Relaxed crystal structures

Nb2VC2 (R3m), relaxed in r2SCAN:
{"group": "R3m", "cell": {"a": 3.099, "c": 21.767}, "sites": [["Nb", "3a", 0, 0, 0], ["Nb", "3a", 0, 0, 0.783], ["V", "3a", 0, 0, 0.2249], ["C", "3a", 0, 0, 0.3947], ["C", "3a", 0, 0, 0.6033]]}

Nb2V3Si4 (P21/c), relaxed in r2SCAN:
{"group": "P2_1/c", "cell": {"a": 6.459, "b": 6.471, "c": 6.372, "beta": 109.54}, "sites": [["Nb", "4e", 0.3098, 0.1706, 0.44], ["V", "2a", 0, 0, 0], ["V", "4e", 0.2479, 0.6724, 0.2539], ["Si", "4e", 0.005, 0.1295, 0.6318], ["Si", "4e", 0.4234, 0.5407, 0.6458]]}

NbVInC (P-3m1), relaxed in r2SCAN:
{"group": "P-3m1", "cell": {"a": 3.121, "c": 13.888}, "sites": [["Nb", "2d", "1/3", "2/3", 0.0879], ["V", "2d", "1/3", "2/3", 0.4299], ["In", "2d", "1/3", "2/3", 0.736], ["C", "1a", 0, 0, 0], ["C", "1b", 0, 0, 0.5]]}

NbVInC (P63mc), relaxed in r2SCAN:
{"group": "P6_3mc", "cell": {"a": 3.1, "c": 14.011}, "sites": [["Nb", "2b", "1/3", "2/3", 0.0879], ["V", "2b", "1/3", "2/3", 0.4274], ["In", "2b", "1/3", "2/3", 0.7633], ["C", "2a", 0, 0, -0.0021]]}
